Relaxed crystal structures

Tm3UPt12 (P4/mmm), relaxed in r2SCAN:
{"group": "P4/mmm", "cell": {"a": 4.078, "c": 16.305}, "sites": [["Tm", "1a", 0, 0, 0], ["Tm", "2g", 0, 0, 0.246], ["U", "1b", 0, 0, 0.5], ["Pt", "1c", 0.5, 0.5, 0], ["Pt", "1d", 0.5, 0.5, 0.5], ["Pt", "2h", 0.5, 0.5, 0.248], ["Pt", "4i", 0, 0.5, 0.1236], ["Pt", "4i", 0, 0.5, 0.3731]]}

UPt3B (P4mm), relaxed in r2SCAN:
{"group": "P4mm", "cell": {"a": 3.913, "c": 5.268}, "sites": [["U", "1a", 0, 0, 0], ["Pt", "1b", 0.5, 0.5, 0.1626], ["Pt", "2c", 0.5, 0, 0.5491], ["B", "1b", 0.5, 0.5, 0.7538]]}

UPt2Ga (P63/mmc), relaxed in r2SCAN:
{"group": "P6_3/mmc", "cell": {"a": 4.387, "c": 9.158}, "sites": [["U", "2c", "1/3", "2/3", 0.25], ["Pt", "4f", "1/3", "2/3", 0.5843], ["Ga", "2a", 0, 0, 0]]}

UPt2Ga (Pnma), relaxed in r2SCAN:
{"group": "Pnma", "cell": {"a": 7.664, "b": 6.902, "c": 5.665}, "sites": [["U", "4c", 0.0464, 0.25, 0.1547], ["Pt", "8d", 0.179, 0.0459, 0.5956], ["Ga", "4c", 0.3885, 0.25, 0.8395]]}
